Relaxed structures from a DFT study of Mo on Si's site in Si (Fd-3m)

They can include metastable forms and reference structures, such as a clean host or a free molecule. Learned potentials proposed many of the starting structures, and made any amorphous part.

A periodic cell (MoSi215, charge -1, net moment 1 μB), relaxed in HSE06:
216
Lattice="16.3327 0 0 0 0 16.3327 0 -16.3327 0" pbc="T T T"
Si 0.68 -15.653 0.68
Si 6.129 -15.652 0.686
Si 11.568 -15.651 0.681
Si 3.403 -12.93 0.682
Si 8.847 -12.93 0.679
Si 14.29 -12.929 0.681
Si 0.681 -10.204 0.686
Si 6.124 -10.209 0.68
Si 11.569 -10.208 0.679
Si 3.403 -7.486 0.679
Si 8.847 -7.486 0.68
Si 14.29 -7.491 0.686
Si 0.681 -4.765 0.681
Si 6.125 -4.764 0.679
Si 11.568 -4.764 0.682
Si 3.403 -2.043 0.681
Si 8.842 -2.043 0.686
Si 14.291 -2.041 0.68
Si 4.764 -14.291 2.043
Si 10.207 -14.291 2.041
Si 15.652 -14.291 2.042
Si 2.042 -11.568 2.043
Si 7.486 -11.57 2.042
Si 12.929 -11.568 2.041
Si 4.763 -8.847 2.042
Si 10.208 -8.847 2.042
Si 15.652 -8.847 2.042
Si 2.042 -6.126 2.041
Si 7.486 -6.125 2.042
Si 12.929 -6.126 2.043
Si 4.764 -3.403 2.041
Si 10.207 -3.403 2.043
Si 15.652 -3.404 2.042
Si 2.042 -0.681 2.042
Si 7.486 -0.681 2.042
Si 12.929 -0.681 2.042
Si 3.403 -15.651 3.403
Si 8.842 -15.652 3.398
Si 14.291 -15.653 3.403
Si 0.681 -12.929 3.403
Si 6.125 -12.93 3.405
Si 11.568 -12.93 3.401
Si 3.403 -10.208 3.405
Si 8.847 -10.208 3.403
Si 14.29 -10.204 3.398
Si 0.681 -7.491 3.398
Si 6.124 -7.486 3.403
Si 11.569 -7.486 3.405
Si 3.403 -4.764 3.401
Si 8.847 -4.764 3.405
Si 14.29 -4.765 3.403
Si 0.68 -2.041 3.403
Si 6.129 -2.043 3.398
Si 11.568 -2.043 3.403
Si 2.038 -14.295 4.766
Si 7.487 -14.291 4.765
Si 12.929 -14.29 4.762
Si 4.762 -11.571 4.766
Si 10.209 -11.57 4.765
Si 15.651 -11.559 4.754
Si 2.042 -8.846 4.764
Si 7.486 -8.847 4.764
Si 12.93 -8.848 4.764
Si 4.763 -6.124 4.765
Si 10.209 -6.123 4.766
Si 15.653 -6.135 4.754
Si 2.043 -3.404 4.762
Si 7.484 -3.403 4.765
Si 12.933 -3.4 4.766
Si 4.773 -0.681 4.754
Si 10.198 -0.68 4.754
Si 15.652 -0.681 4.765
Si 0.679 -15.653 6.127
Si 6.126 -15.652 6.124
Si 11.558 -15.657 6.109
Si 3.4 -12.933 6.127
Si 8.849 -12.932 6.127
Si 14.295 -12.919 6.108
Si 0.681 -10.207 6.124
Si 6.124 -10.209 6.126
Si 11.57 -10.21 6.127
Si 3.401 -7.484 6.127
Si 8.847 -7.485 6.126
Si 14.291 -7.487 6.124
Si 0.676 -4.776 6.108
Si 6.122 -4.763 6.127
Si 11.571 -4.762 6.127
Si 3.414 -2.037 6.109
Si 8.846 -2.042 6.124
Si 14.292 -2.041 6.127
Si 4.761 -14.296 7.488
Si 10.212 -14.293 7.486
Si 15.64 -14.282 7.469
Si 2.037 -11.571 7.488
Si 7.486 -11.57 7.486
Si 12.932 -11.573 7.486
Si 4.763 -8.847 7.486
Si 10.209 -8.847 7.486
Si 15.652 -8.847 7.487
Si 2.04 -6.121 7.486
Si 7.486 -6.124 7.486
Si 12.935 -6.123 7.488
Si 4.759 -3.401 7.486
Si 10.21 -3.398 7.488
Si 15.664 -3.412 7.469
Si 2.051 -0.692 7.469
Si 7.486 -0.681 7.487
Si 12.921 -0.67 7.469
Si 3.397 -15.658 8.842
Si 8.849 -15.653 8.848
Si 14.255 -15.617 8.827
Si 0.675 -12.936 8.841
Si 6.124 -12.931 8.846
Si 3.401 -10.209 8.846
Si 8.844 -10.205 8.847
Si 14.292 -10.211 8.848
Si 0.68 -7.483 8.848
Si 6.127 -7.489 8.847
Si 11.57 -7.485 8.846
Si 8.847 -4.763 8.846
Si 14.297 -4.758 8.841
Si 0.716 -2.077 8.827
Si 6.122 -2.041 8.848
Si 11.575 -2.036 8.842
Si 11.563 -12.924 8.854
Si 3.409 -4.77 8.854
Si 2.052 -14.281 10.199
Si 7.486 -14.292 10.208
Si 12.92 -14.281 10.217
Si 4.769 -11.564 10.208
Si 10.202 -11.563 10.208
Si 15.652 -11.575 10.208
Si 2.041 -8.847 10.208
Si 7.486 -8.847 10.208
Si 12.931 -8.847 10.208
Si 4.769 -6.131 10.208
Si 10.202 -6.131 10.208
Si 15.652 -6.119 10.208
Si 2.052 -3.413 10.217
Si 7.486 -3.402 10.208
Si 12.92 -3.413 10.199
Si 4.758 -0.681 10.208
Si 10.214 -0.681 10.208
Mo 15.652 -0.681 10.208
Si 6.122 -15.653 11.568
Si 11.575 -15.658 11.575
Si 0.716 -15.617 11.589
Si 3.409 -12.924 11.562
Si 8.847 -12.931 11.57
Si 14.297 -12.936 11.575
Si 0.68 -10.211 11.568
Si 6.127 -10.205 11.569
Si 11.57 -10.209 11.57
Si 3.401 -7.485 11.57
Si 8.844 -7.489 11.569
Si 14.292 -7.483 11.568
Si 0.675 -4.758 11.575
Si 6.124 -4.763 11.57
Si 11.563 -4.77 11.562
Si 14.255 -2.077 11.589
Si 3.397 -2.036 11.575
Si 8.849 -2.041 11.568
Si 4.759 -14.293 12.93
Si 10.21 -14.296 12.929
Si 15.664 -14.282 12.947
Si 2.04 -11.573 12.93
Si 7.486 -11.57 12.93
Si 12.935 -11.571 12.929
Si 4.763 -8.847 12.93
Si 10.209 -8.847 12.93
Si 15.652 -8.847 12.93
Si 2.037 -6.123 12.929
Si 7.486 -6.124 12.93
Si 12.932 -6.121 12.93
Si 4.761 -3.398 12.929
Si 10.212 -3.401 12.93
Si 15.641 -3.412 12.947
Si 2.051 -0.67 12.947
Si 7.486 -0.681 12.93
Si 12.921 -0.692 12.947
Si 3.414 -15.657 14.308
Si 8.846 -15.652 14.293
Si 14.292 -15.653 14.289
Si 0.676 -12.919 14.308
Si 6.122 -12.932 14.289
Si 11.571 -12.933 14.29
Si 3.401 -10.21 14.289
Si 8.847 -10.209 14.291
Si 14.291 -10.207 14.293
Si 0.681 -7.487 14.293
Si 6.124 -7.485 14.291
Si 11.57 -7.484 14.289
Si 3.4 -4.762 14.29
Si 8.849 -4.763 14.289
Si 14.295 -4.776 14.308
Si 0.679 -2.041 14.289
Si 6.126 -2.042 14.292
Si 11.558 -2.037 14.308
Si 2.043 -14.29 15.655
Si 7.484 -14.291 15.652
Si 12.933 -14.295 15.65
Si 4.763 -11.57 15.651
Si 10.209 -11.571 15.65
Si 15.653 -11.559 15.663
Si 2.042 -8.848 15.652
Si 7.486 -8.847 15.652
Si 12.93 -8.846 15.652
Si 4.762 -6.123 15.65
Si 10.209 -6.124 15.652
Si 15.651 -6.135 15.663
Si 2.038 -3.4 15.65
Si 7.487 -3.403 15.652
Si 12.929 -3.404 15.655
Si 4.773 -0.68 15.662
Si 10.198 -0.681 15.662
Si 15.652 -0.681 15.651

A periodic cell (MoSi215, net moment 2 μB), relaxed in HSE06:
216
Lattice="16.3327 0 0 0 0 16.3327 0 -16.3327 0" pbc="T T T"
Si 0.681 -15.652 0.681
Si 6.128 -15.651 0.684
Si 11.568 -15.651 0.682
Si 3.403 -12.93 0.68
Si 8.847 -12.929 0.68
Si 14.291 -12.929 0.682
Si 0.682 -10.204 0.684
Si 6.125 -10.208 0.681
Si 11.568 -10.208 0.68
Si 3.403 -7.486 0.68
Si 8.847 -7.486 0.681
Si 14.29 -7.489 0.684
Si 0.681 -4.765 0.682
Si 6.125 -4.764 0.68
Si 11.569 -4.764 0.68
Si 3.404 -2.042 0.682
Si 8.844 -2.043 0.684
Si 14.291 -2.042 0.681
Si 4.764 -14.29 2.041
Si 10.207 -14.29 2.042
Si 15.652 -14.29 2.042
Si 2.043 -11.568 2.041
Si 7.486 -11.569 2.042
Si 12.929 -11.568 2.042
Si 4.764 -8.847 2.041
Si 10.208 -8.847 2.042
Si 15.652 -8.847 2.042
Si 2.043 -6.125 2.042
Si 7.486 -6.125 2.042
Si 12.929 -6.125 2.041
Si 4.764 -3.403 2.042
Si 10.207 -3.404 2.041
Si 15.652 -3.403 2.041
Si 2.042 -0.68 2.041
Si 7.486 -0.68 2.041
Si 12.929 -0.681 2.041
Si 3.404 -15.652 3.401
Si 8.843 -15.651 3.399
Si 14.291 -15.652 3.402
Si 0.681 -12.929 3.401
Si 6.125 -12.929 3.403
Si 11.569 -12.93 3.403
Si 3.403 -10.208 3.403
Si 8.847 -10.208 3.403
Si 14.29 -10.204 3.399
Si 0.682 -7.489 3.399
Si 6.125 -7.486 3.403
Si 11.568 -7.486 3.403
Si 3.403 -4.764 3.403
Si 8.847 -4.764 3.403
Si 14.29 -4.765 3.401
Si 0.681 -2.042 3.402
Si 6.128 -2.043 3.399
Si 11.568 -2.042 3.401
Si 2.042 -14.291 4.762
Si 7.486 -14.29 4.763
Si 12.93 -14.291 4.763
Si 4.763 -11.569 4.764
Si 10.208 -11.569 4.764
Si 15.654 -11.561 4.756
Si 2.043 -8.847 4.763
Si 7.486 -8.847 4.763
Si 12.929 -8.847 4.763
Si 4.764 -6.125 4.764
Si 10.208 -6.124 4.764
Si 15.651 -6.133 4.756
Si 2.042 -3.403 4.763
Si 7.486 -3.404 4.763
Si 12.929 -3.403 4.762
Si 4.772 -0.679 4.756
Si 10.2 -0.682 4.756
Si 15.652 -0.68 4.762
Si 0.681 -15.652 6.12
Si 6.126 -15.652 6.123
Si 11.557 -15.652 6.112
Si 3.402 -12.93 6.125
Si 8.847 -12.93 6.124
Si 14.291 -12.918 6.112
Si 0.681 -10.207 6.123
Si 6.125 -10.208 6.124
Si 11.569 -10.208 6.124
Si 3.403 -7.486 6.124
Si 8.847 -7.486 6.124
Si 14.291 -7.487 6.123
Si 0.68 -4.776 6.112
Si 6.125 -4.764 6.124
Si 11.569 -4.763 6.125
Si 3.415 -2.041 6.112
Si 8.845 -2.042 6.123
Si 14.291 -2.042 6.12
Si 4.766 -14.291 7.485
Si 10.207 -14.291 7.486
Si 15.658 -14.273 7.468
Si 2.042 -11.567 7.485
Si 7.486 -11.568 7.485
Si 12.93 -11.568 7.486
Si 4.764 -8.847 7.485
Si 10.207 -8.847 7.485
Si 15.652 -8.847 7.485
Si 2.042 -6.126 7.486
Si 7.486 -6.125 7.485
Si 12.93 -6.127 7.485
Si 4.765 -3.403 7.486
Si 10.206 -3.403 7.485
Si 15.646 -3.421 7.467
Si 2.06 -0.674 7.468
Si 7.486 -0.68 7.485
Si 12.912 -0.687 7.468
Si 3.407 -15.652 8.847
Si 8.846 -15.652 8.847
Si 14.237 -15.598 8.793
Si 0.681 -12.926 8.847
Si 6.126 -12.929 8.846
Si 11.557 -12.917 8.847
Si 3.404 -10.206 8.846
Si 8.843 -10.204 8.846
Si 14.291 -10.207 8.847
Si 0.681 -7.487 8.847
Si 6.128 -7.489 8.846
Si 11.568 -7.487 8.846
Si 3.415 -4.776 8.847
Si 8.845 -4.765 8.846
Si 14.291 -4.768 8.846
Si 0.735 -2.096 8.793
Si 6.126 -2.042 8.847
Si 11.565 -2.042 8.846
Si 2.06 -14.273 10.202
Si 7.486 -14.29 10.208
Si 12.912 -14.273 10.214
Si 4.772 -11.561 10.206
Si 10.2 -11.561 10.209
Si 15.652 -11.567 10.208
Si 2.042 -8.847 10.208
Si 7.486 -8.847 10.208
Si 12.929 -8.847 10.208
Si 4.772 -6.133 10.209
Si 10.2 -6.133 10.206
Si 15.652 -6.127 10.208
Si 2.06 -3.421 10.214
Si 7.486 -3.403 10.208
Si 12.912 -3.421 10.201
Si 4.766 -0.68 10.208
Si 10.206 -0.68 10.208
Mo 15.653 -0.68 10.208
Si 6.126 -15.652 11.569
Si 11.565 -15.652 11.569
Si 0.735 -15.598 11.623
Si 3.415 -12.917 11.569
Si 8.845 -12.929 11.57
Si 14.291 -12.926 11.569
Si 0.681 -10.207 11.569
Si 6.128 -10.204 11.57
Si 11.568 -10.206 11.57
Si 3.404 -7.487 11.57
Si 8.844 -7.489 11.57
Si 14.291 -7.487 11.569
Si 0.681 -4.768 11.569
Si 6.126 -4.765 11.57
Si 11.557 -4.776 11.569
Si 14.238 -2.095 11.622
Si 3.407 -2.042 11.569
Si 8.846 -2.042 11.569
Si 4.765 -14.291 12.93
Si 10.206 -14.29 12.931
Si 15.646 -14.273 12.948
Si 2.042 -11.568 12.93
Si 7.486 -11.568 12.931
Si 12.929 -11.567 12.931
Si 4.764 -8.847 12.931
Si 10.207 -8.847 12.931
Si 15.652 -8.847 12.931
Si 2.042 -6.127 12.931
Si 7.486 -6.125 12.931
Si 12.93 -6.126 12.93
Si 4.766 -3.403 12.931
Si 10.207 -3.403 12.93
Si 15.659 -3.421 12.948
Si 2.06 -0.687 12.948
Si 7.486 -0.681 12.931
Si 12.912 -0.674 12.948
Si 3.415 -15.652 14.304
Si 8.845 -15.651 14.292
Si 14.291 -15.652 14.296
Si 0.68 -12.917 14.304
Si 6.125 -12.93 14.292
Si 11.569 -12.93 14.291
Si 3.403 -10.208 14.292
Si 8.847 -10.208 14.292
Si 14.29 -10.206 14.292
Si 0.681 -7.487 14.292
Si 6.125 -7.486 14.292
Si 11.569 -7.486 14.292
Si 3.402 -4.763 14.291
Si 8.847 -4.764 14.292
Si 14.291 -4.776 14.303
Si 0.681 -2.042 14.296
Si 6.126 -2.042 14.292
Si 11.557 -2.041 14.303
Si 2.042 -14.291 15.653
Si 7.486 -14.29 15.653
Si 12.93 -14.29 15.654
Si 4.764 -11.569 15.652
Si 10.208 -11.569 15.652
Si 15.651 -11.561 15.66
Si 2.043 -8.847 15.653
Si 7.486 -8.847 15.652
Si 12.929 -8.847 15.653
Si 4.763 -6.124 15.652
Si 10.208 -6.125 15.652
Si 15.654 -6.133 15.66
Si 2.042 -3.403 15.654
Si 7.486 -3.404 15.653
Si 12.93 -3.403 15.653
Si 4.772 -0.682 15.66
Si 10.2 -0.679 15.66
Si 15.652 -0.681 15.654

A periodic cell (MoSi215, charge -1, net moment 1 μB), relaxed in HSE06:
216
Lattice="16.3327 0 0 0 0 16.3327 0 -16.3327 0" pbc="T T T"
Si 0.681 -15.652 0.68
Si 6.129 -15.651 0.685
Si 11.568 -15.651 0.68
Si 3.403 -12.929 0.682
Si 8.847 -12.93 0.679
Si 14.29 -12.929 0.68
Si 0.681 -10.203 0.685
Si 6.125 -10.208 0.68
Si 11.569 -10.208 0.679
Si 3.403 -7.486 0.679
Si 8.848 -7.485 0.68
Si 14.291 -7.49 0.685
Si 0.682 -4.764 0.68
Si 6.125 -4.764 0.679
Si 11.569 -4.764 0.682
Si 3.404 -2.042 0.68
Si 8.843 -2.042 0.685
Si 14.292 -2.041 0.68
Si 4.765 -14.29 2.043
Si 10.207 -14.29 2.04
Si 15.652 -14.29 2.041
Si 2.042 -11.568 2.043
Si 7.486 -11.569 2.041
Si 12.93 -11.568 2.04
Si 4.763 -8.847 2.041
Si 10.209 -8.847 2.041
Si 15.652 -8.847 2.041
Si 2.042 -6.125 2.04
Si 7.486 -6.124 2.041
Si 12.93 -6.125 2.043
Si 4.765 -3.403 2.04
Si 10.207 -3.403 2.043
Si 15.652 -3.403 2.041
Si 2.043 -0.68 2.041
Si 7.486 -0.68 2.041
Si 12.929 -0.68 2.041
Si 3.404 -15.651 3.403
Si 8.843 -15.651 3.397
Si 14.292 -15.652 3.403
Si 0.682 -12.929 3.403
Si 6.125 -12.93 3.404
Si 11.569 -12.929 3.401
Si 3.403 -10.208 3.404
Si 8.848 -10.208 3.403
Si 14.291 -10.203 3.397
Si 0.681 -7.49 3.397
Si 6.125 -7.485 3.403
Si 11.569 -7.486 3.404
Si 3.403 -4.764 3.401
Si 8.847 -4.764 3.404
Si 14.29 -4.764 3.403
Si 0.681 -2.041 3.403
Si 6.13 -2.042 3.397
Si 11.568 -2.042 3.403
Si 2.038 -14.294 4.766
Si 7.487 -14.291 4.764
Si 12.929 -14.29 4.761
Si 4.762 -11.57 4.766
Si 10.209 -11.57 4.764
Si 15.652 -11.559 4.753
Si 2.042 -8.845 4.764
Si 7.486 -8.847 4.764
Si 12.93 -8.848 4.764
Si 4.763 -6.124 4.764
Si 10.21 -6.123 4.766
Si 15.653 -6.134 4.753
Si 2.043 -3.404 4.761
Si 7.485 -3.403 4.764
Si 12.934 -3.399 4.766
Si 4.774 -0.681 4.753
Si 10.198 -0.68 4.754
Si 15.652 -0.68 4.765
Si 0.68 -15.653 6.127
Si 6.126 -15.652 6.123
Si 11.558 -15.657 6.108
Si 3.401 -12.932 6.126
Si 8.849 -12.931 6.127
Si 14.295 -12.918 6.108
Si 0.681 -10.207 6.123
Si 6.124 -10.208 6.125
Si 11.57 -10.21 6.126
Si 3.402 -7.484 6.127
Si 8.848 -7.485 6.125
Si 14.291 -7.487 6.123
Si 0.677 -4.775 6.108
Si 6.123 -4.762 6.127
Si 11.572 -4.761 6.126
Si 3.414 -2.037 6.108
Si 8.846 -2.042 6.123
Si 14.293 -2.041 6.127
Si 4.762 -14.296 7.487
Si 10.213 -14.293 7.486
Si 15.641 -14.282 7.469
Si 2.037 -11.571 7.487
Si 7.486 -11.57 7.486
Si 12.932 -11.573 7.486
Si 4.763 -8.847 7.486
Si 10.209 -8.847 7.486
Si 15.652 -8.847 7.486
Si 2.04 -6.121 7.486
Si 7.486 -6.124 7.486
Si 12.935 -6.123 7.487
Si 4.76 -3.401 7.486
Si 10.21 -3.398 7.487
Si 15.664 -3.412 7.469
Si 2.051 -0.692 7.469
Si 7.486 -0.68 7.486
Si 12.921 -0.669 7.469
Si 3.397 -15.658 8.841
Si 8.85 -15.653 8.848
Si 14.256 -15.617 8.827
Si 0.675 -12.935 8.841
Si 6.124 -12.931 8.846
Si 3.402 -10.208 8.846
Si 8.844 -10.205 8.847
Si 14.292 -10.21 8.848
Si 0.68 -7.483 8.848
Si 6.128 -7.488 8.847
Si 11.57 -7.485 8.845
Si 8.848 -4.762 8.846
Si 14.297 -4.758 8.841
Si 0.717 -2.077 8.826
Si 6.122 -2.041 8.848
Si 11.575 -2.036 8.841
Si 11.563 -12.924 8.854
Si 3.409 -4.769 8.854
Si 2.052 -14.281 10.198
Si 7.486 -14.292 10.208
Si 12.92 -14.281 10.217
Si 4.77 -11.563 10.208
Si 10.202 -11.563 10.208
Si 15.652 -11.575 10.208
Si 2.041 -8.847 10.208
Si 7.486 -8.847 10.208
Si 12.931 -8.847 10.208
Si 4.77 -6.13 10.208
Si 10.202 -6.13 10.208
Si 15.652 -6.119 10.208
Si 2.052 -3.413 10.217
Si 7.486 -3.402 10.208
Si 12.92 -3.413 10.198
Si 4.758 -0.68 10.208
Si 10.214 -0.68 10.208
Mo 15.653 -0.681 10.208
Si 6.122 -15.653 11.568
Si 11.575 -15.658 11.575
Si 0.716 -15.617 11.589
Si 3.409 -12.924 11.562
Si 8.848 -12.931 11.57
Si 14.297 -12.935 11.575
Si 0.68 -10.21 11.568
Si 6.128 -10.205 11.569
Si 11.57 -10.208 11.57
Si 3.402 -7.485 11.57
Si 8.844 -7.488 11.569
Si 14.292 -7.483 11.568
Si 0.675 -4.758 11.575
Si 6.124 -4.762 11.57
Si 11.563 -4.77 11.562
Si 14.256 -2.077 11.589
Si 3.397 -2.036 11.575
Si 8.85 -2.04 11.568
Si 4.76 -14.293 12.93
Si 10.21 -14.296 12.928
Si 15.664 -14.281 12.947
Si 2.04 -11.573 12.93
Si 7.486 -11.57 12.93
Si 12.935 -11.571 12.928
Si 4.763 -8.847 12.93
Si 10.209 -8.847 12.93
Si 15.652 -8.847 12.929
Si 2.037 -6.123 12.928
Si 7.486 -6.124 12.93
Si 12.932 -6.121 12.93
Si 4.762 -3.398 12.928
Si 10.213 -3.401 12.93
Si 15.64 -3.412 12.947
Si 2.051 -0.669 12.946
Si 7.486 -0.68 12.929
Si 12.922 -0.691 12.946
Si 3.414 -15.656 14.307
Si 8.846 -15.652 14.292
Si 14.293 -15.653 14.289
Si 0.677 -12.918 14.308
Si 6.123 -12.931 14.289
Si 11.572 -12.932 14.289
Si 3.402 -10.21 14.289
Si 8.848 -10.208 14.29
Si 14.291 -10.207 14.292
Si 0.681 -7.487 14.292
Si 6.124 -7.485 14.29
Si 11.57 -7.484 14.289
Si 3.401 -4.761 14.289
Si 8.849 -4.762 14.289
Si 14.295 -4.775 14.308
Si 0.68 -2.041 14.289
Si 6.126 -2.042 14.292
Si 11.558 -2.037 14.307
Si 12.934 -14.294 15.65
Si 10.21 -11.57 15.65
Si 4.762 -6.123 15.65
Si 2.038 -3.399 15.65
Si 2.043 -14.29 15.655
Si 7.485 -14.291 15.651
Si 4.763 -11.57 15.651
Si 15.653 -11.559 15.662
Si 2.042 -8.848 15.651
Si 7.486 -8.847 15.652
Si 12.93 -8.845 15.651
Si 10.209 -6.124 15.651
Si 15.652 -6.134 15.662
Si 7.487 -3.403 15.651
Si 12.929 -3.404 15.655
Si 4.774 -0.68 15.662
Si 10.199 -0.681 15.662
Si 15.652 -0.68 15.651
